Relaxed structures: amorphous Fe54Co23P23

A learned potential made each cell by melting and quenching, and DFT then relaxed it at 0 K.

A cell of the glass, with its volume free (23 Co, 54 Fe and 23 P atoms), relaxed in r2SCAN:
100
Lattice="10.4875 0 0 0 10.4875 0 0 0 10.4875" pbc="T T T"
Co 8.035 0.052 0.066
Fe 7.899 6.491 0.15
P 1.781 3.933 0.378
P 5.601 4.989 0.407
P 6.599 1.591 0.592
Fe 1.847 6.282 0.552
Fe 0.095 0.357 0.781
Fe 4.314 1.121 0.884
Fe 10.183 3.067 0.911
Co 10.453 8.127 0.919
Co 7.464 3.976 1.024
Co 4.52 6.871 0.992
P 8.238 8.635 1.01
Fe 9.993 5.551 1.266
Fe 3.843 3.869 1.389
P 4.703 9.223 1.357
Co 1.934 1.972 1.474
Fe 2.514 8.44 1.516
Fe 8.477 1.777 1.914
Co 6.64 7.548 2.038
Co 6.538 10.218 2.037
Fe 5.761 2.457 2.518
P 7.938 5.63 2.464
Fe 1.369 4.343 2.596
Fe 9.037 9.959 2.598
Fe 5.63 5.297 2.713
Fe 3.182 6.128 2.767
Co 9.013 7.488 2.828
P 0.663 9.141 2.767
Co 0.817 6.764 2.865
P 3.53 1.946 2.967
P 9.874 3.269 3.107
Fe 0.121 1.03 3.341
Co 4.707 8.152 3.331
Fe 2.539 10.361 3.438
Fe 7.598 3.62 3.707
Fe 4.956 0.214 3.782
Fe 7.325 1.101 3.929
Fe 3.915 3.997 3.851
Co 9.635 5.276 4.036
Fe 7.345 9.09 4.073
Fe 2.279 8.015 4.175
Fe 1.758 2.54 4.301
Fe 7.217 6.533 4.423
Co 1.883 5.317 4.667
Fe 10.067 8.512 4.791
P 5.858 4.806 5.029
Fe 4.232 6.379 5.067
Co 8.971 0.127 5.303
Fe 5.705 2.576 5.32
Fe 10.033 2.897 5.297
Fe 3.221 0.885 5.577
P 5.933 8.147 5.551
Fe 3.972 9.012 5.625
P 0.748 0.83 5.782
P 8.988 6.408 5.829
P 7.954 2.153 5.86
P 3.398 3.226 5.869
Fe 6.115 0.229 6.077
Co 7.787 4.437 6.142
P 2.109 6.935 6.202
Fe 1.786 9.256 6.379
Fe 0.35 5.145 6.469
Fe 8.098 8.401 6.533
Co 6.437 6.41 6.858
Fe 1.354 2.819 7.031
Fe 0.009 7.555 7.187
Co 10.164 9.773 7.239
Fe 2.726 4.797 7.294
Co 9.58 1.535 7.359
Fe 5.134 4.374 7.352
Fe 4.115 6.938 7.408
Co 4.354 1.999 7.481
P 3.958 10.245 7.528
Fe 6.817 2.419 7.716
Fe 9.336 3.711 7.792
Co 5.628 8.834 7.767
Fe 7.723 10.425 7.94
Co 2.014 0.613 8.019
Fe 8.877 6.091 8.121
Co 1.898 6.774 8.388
P 7.271 7.611 8.55
Fe 7.036 4.672 8.848
Fe 5.645 0.656 9.048
Fe 0.702 4.692 9.074
P 9.728 0.294 9.182
Fe 5.493 6.501 9.239
Fe 3.035 2.759 9.272
Fe 9.107 8.574 9.255
Fe 0.591 2.242 9.404
Fe 1.199 9.067 9.394
Fe 8.306 2.276 9.612
Co 3.537 5.083 9.577
P 0.078 6.909 9.554
P 3.419 7.52 9.665
Fe 5.452 3.018 9.758
Co 3.793 9.638 9.752
P 9.024 4.44 9.935
P 2.245 0.611 10.25
Fe 6.252 8.766 10.231

A cell of the glass, with its volume free (23 Co, 54 Fe and 23 P atoms), relaxed in r2SCAN:
100
Lattice="10.496 0 0 0 10.496 0 0 0 10.496" pbc="T T T"
Fe 1.761 2.497 0.019
Fe 2.918 5.357 0.125
Co 8.809 3.459 0.321
Fe 0.537 4.473 0.28
Co 4.003 3.193 0.711
P 2.665 0.651 0.787
P 8.892 1.325 0.924
P 7.125 6.809 0.869
Fe 0.202 8.474 0.929
P 3.663 7.64 0.986
Co 9.211 5.874 1.175
Fe 0.474 0.338 1.325
Fe 6.791 2.833 1.383
Co 7.136 0.216 1.482
Co 8.327 8.471 1.502
Fe 5.551 5.251 1.634
Fe 5.625 8.746 1.668
Fe 4.647 0.927 1.759
Co 1.573 6.584 1.82
Fe 10.486 2.598 1.974
Fe 2.675 9.413 2.146
Fe 1.978 3.906 2.176
P 3.542 5.247 2.641
P 0.147 5.001 2.753
Fe 2.396 1.672 2.852
Fe 4.86 3.194 2.922
Co 8.788 3.928 2.929
P 9.782 9.457 2.878
Fe 7.484 6.532 3.152
Fe 3.599 7.416 3.16
P 6.301 1.038 3.342
Fe 9.938 7.153 3.256
Fe 8.676 1.139 3.391
P 6.807 4.296 3.533
Fe 7.51 9.23 3.65
P 5.672 7.651 3.841
Fe 4.891 9.665 3.848
Fe 0.53 0.463 3.905
Fe 1.282 8.494 3.896
Fe 5.068 5.554 4.247
Co 0.535 3.284 4.325
Fe 1.846 5.8 4.342
P 2.673 10.25 4.393
Fe 4.324 1.451 4.518
Co 3.124 3.579 4.497
Fe 9.754 5.302 4.996
Co 8.241 3.165 5.147
P 8.628 7.471 5.109
P 9.761 1.573 5.377
Fe 5.733 3.345 5.364
Fe 1.956 1.704 5.548
Fe 7.243 5.632 5.535
Fe 6.664 0.474 5.618
Co 3.911 7.533 5.576
Fe 9.42 9.656 5.608
Fe 0.462 7.441 5.866
Fe 6.55 8.482 5.89
Fe 4.181 9.993 6.087
Co 3.963 4.785 6.325
Co 1.412 9.841 6.361
Fe 1.782 3.97 6.491
P 2.244 6.266 6.558
P 5.483 6.394 6.576
Co 10.083 3.069 6.936
Fe 4.115 2.19 6.95
P 8.499 4.629 6.955
P 6.535 2.213 7.237
Co 9.066 6.818 7.182
Fe 8.52 1.061 7.291
Fe 5.921 4.4 7.729
Fe 2.557 8.244 7.662
Fe 7.971 9.212 7.804
P 10.405 0.02 7.866
Fe 5.087 8.345 7.936
Fe 5.789 0.184 7.993
Co 1.726 1.607 7.954
P 3.282 10.44 7.982
Fe 3.937 6.209 8.297
Fe 6.969 6.731 8.257
Co 8.037 3.244 8.534
Co 1.422 5.76 8.505
Fe 0.094 8.288 8.453
P 0.924 3.631 8.623
Fe 3.275 3.696 8.732
Fe 9.47 5.105 8.977
Fe 10.067 1.884 9.377
Fe 7.586 1.065 9.54
Fe 5.776 2.633 9.5
Co 3.802 1.281 9.585
Fe 1.56 10.076 9.571
Fe 8.715 7.388 9.734
P 5.029 4.774 9.844
Co 4.09 9.277 9.911
Co 2.164 7.734 9.966
Fe 6.81 8.897 9.961
Fe 9.305 9.949 9.971
Co 7.166 5.028 10.083
P 0.326 6.615 10.174
Co 5.252 6.942 10.235
P 5.661 0.343 10.375

A cell of the glass, with its volume free (23 Co, 54 Fe and 23 P atoms), relaxed in r2SCAN:
100
Lattice="10.4835 0 0 0 10.4835 0 0 0 10.4835" pbc="T T T"
Fe 4.345 4.349 0.138
Co 4.312 8.364 0.333
Fe 9.909 2.542 0.746
P 0.76 5.012 0.725
Fe 6.959 9.273 0.726
Fe 7.425 1.605 0.912
Fe 0.102 7.345 0.902
P 1.878 2.108 1.132
Fe 6.301 6.502 1.123
P 5.164 2.543 1.154
Fe 7.224 3.973 1.179
Co 5.189 0.289 1.254
Fe 0.717 0.081 1.535
P 2.405 7.951 1.631
P 9.063 0.545 1.812
Fe 3.004 10.021 1.845
Co 3.909 6.309 1.894
P 8.509 6.592 1.883
Co 2.379 4.127 2.065
Co 9.167 8.83 2.118
Fe 9.884 4.649 2.497
Fe 5.157 8.659 2.509
Co 3.541 1.8 2.7
Fe 4.908 4.254 2.745
Fe 1.394 6.242 2.714
Co 6.112 1.965 2.996
Fe 8.614 2.607 2.984
Fe 7.175 10.361 3.054
Co 1.046 2.3 3.284
Fe 7.316 5.316 3.264
Co 7.247 7.849 3.34
Fe 0.808 8.632 3.311
P 5.387 6.559 3.477
P 1.855 0.272 3.704
Co 9.953 0.301 3.761
Co 3.139 8.067 3.875
Fe 4.866 0.018 4.001
Fe 9.617 6.68 3.986
P 2.917 3.279 4.167
Fe 3.142 5.544 4.201
P 6.708 3.554 4.386
P 8.967 8.936 4.372
Fe 0.775 4.424 4.633
P 10 2.174 4.91
Fe 8.816 4.235 4.888
Fe 7.607 1.569 5.046
Fe 4.997 2.25 5.145
Co 5.421 5.179 5.134
Co 1.26 7.09 5.1
Fe 5.378 7.976 5.243
Co 7.174 9.642 5.441
Co 2.86 1.325 5.457
Fe 7.551 6.501 5.516
Co 1.314 9.639 5.561
P 3.328 8.907 6.016
Fe 9.284 0.162 6.18
Co 3.628 6.744 6.187
Fe 3.549 3.961 6.32
Fe 9.732 8.125 6.335
Fe 10.018 5.712 6.46
Fe 5.127 10.245 6.509
P 1.847 5.589 6.565
Fe 6.53 3.57 6.779
Fe 0.743 1.391 6.896
Co 9.311 2.942 6.878
P 6.708 8.18 7.074
Fe 7.108 1.228 7.325
Fe 5.651 6.112 7.383
Fe 4.66 1.867 7.474
Co 1.16 3.853 7.497
Fe 1.605 7.765 7.508
P 8.222 4.747 7.554
Fe 2.794 10.385 7.731
P 2.552 2.272 7.89
Co 0.324 9.767 7.938
Co 8.283 6.816 7.97
Co 8.137 9.344 8.238
P 4.865 4.012 8.311
Fe 3.917 8.098 8.3
Fe 3.169 5.478 8.399
Fe 9.446 1.053 8.576
P 10.007 7.952 8.807
Fe 0.571 5.943 8.911
P 10.329 3.059 8.979
Fe 5.437 10.225 8.999
Co 8.126 3.072 9.171
Fe 6.284 7.843 9.252
Fe 6.758 5.158 9.439
P 7.465 0.566 9.497
Fe 5.95 2.453 9.52
Fe 1.255 0.896 9.645
Fe 3.612 1.794 9.943
Fe 1.962 3.645 9.896
P 4.685 6.429 9.865
Fe 1.609 8.75 9.948
P 3.409 10.094 9.948
Fe 8.364 7.427 10.316
Fe 9.637 9.778 10.314
Fe 9.068 5.035 10.371
Fe 2.435 6.382 10.433

A cell of the glass, with its volume free (23 Co, 54 Fe and 23 P atoms), relaxed in r2SCAN:
100
Lattice="10.4797 0 0 0 10.4797 0 0 0 10.4797" pbc="T T T"
Fe 5.053 0.938 0.038
P 4.445 3.682 0.022
Co 9.063 10.207 0.214
Fe 5.855 5.867 0.416
Fe 1.116 9.928 0.383
Fe 3.726 7.283 0.53
P 1.721 6.024 0.649
Fe 7.615 1.9 0.691
P 7.793 4.548 0.707
Fe 7.817 7.792 0.745
Fe 1.557 3.661 0.967
Fe 9.925 5.116 1.255
Fe 0.07 1.719 1.404
P 2.287 1.005 1.619
Co 3.69 5.076 1.558
Co 1.452 8.002 1.628
Co 3.768 2.517 1.704
Fe 6.033 3.592 1.778
Fe 6.868 10.018 1.807
Fe 3.884 9.443 1.9
P 8.655 0.869 2.332
Fe 5.661 7.582 2.272
P 5.326 1.086 2.36
Fe 9.746 7.055 2.438
Fe 9.725 9.381 2.385
Fe 8.578 3.293 2.482
Fe 7.546 5.848 2.725
Co 1.433 5.559 2.772
Co 3.298 7.128 2.933
P 7.814 8.202 3.026
Fe 1.538 10.001 3.031
P 0.203 3.577 3.088
Co 1.873 2.223 3.41
P 3.029 4.129 3.389
Fe 7.068 1.652 3.798
Co 5.185 5.421 3.752
Fe 3.631 0.735 3.94
Fe 4.809 2.897 3.871
P 6.894 3.897 3.917
Fe 5.593 9.699 3.938
Fe 9.963 1.393 4.04
Fe 1.131 7.663 3.972
Fe 9.803 5.377 4.15
P 4.64 7.492 4.532
Fe 8.119 9.987 4.454
P 10.45 9.583 4.639
Co 3.076 9.065 4.693
Co 6.82 7.722 4.848
Fe 8.762 3.26 5.225
Co 2.935 5.319 5.2
Fe 9.314 7.538 5.163
Fe 7.571 5.491 5.258
Co 1.47 0.685 5.388
Co 0.742 3.345 5.364
Fe 5.591 1.03 5.662
Fe 3.239 2.678 5.735
P 0.941 6.21 5.71
Fe 5.639 3.763 6.002
Fe 7.936 1.314 6.325
Fe 5.324 6.268 6.278
Fe 1.263 8.592 6.28
Co 5.073 8.779 6.32
Fe 3.512 0.138 6.431
P 10.187 1.603 6.437
P 7.222 9.356 6.485
Co 9.654 5.293 6.69
Fe 9.622 9.854 6.811
Fe 7.683 7.004 7.126
Fe 1.635 4.32 7.318
P 3.81 4.931 7.261
Fe 7.677 4.076 7.444
Co 2.268 6.567 7.428
Fe 1.816 1.939 7.538
P 3.177 8.59 7.466
P 6.218 2.271 7.689
Fe 9.866 3.275 7.805
Fe 10.108 7.32 7.759
Fe 5.906 0.073 8.014
Co 1.708 10.12 8.216
P 3.814 0.972 8.446
Co 4.31 3.124 8.408
Co 5.795 5.275 8.388
Fe 4.382 7.196 8.667
Fe 8.078 8.861 8.708
Co 8.133 1.524 8.768
P 10.292 9.305 9.014
Fe 0.434 5.425 9.234
P 6.64 7.178 9.193
Fe 10.467 1.182 9.267
P 1.115 3.26 9.31
Fe 8.458 5.747 9.262
Fe 1.786 7.741 9.425
Co 3.065 5.204 9.489
Fe 6.585 3.437 9.663
Fe 3.47 9.538 9.909
Fe 2.465 1.664 10.041
P 7.002 10.421 9.989
Co 9.44 3.274 10.208
Fe 10.055 7.557 10.478
Co 5.635 8.699 10.457
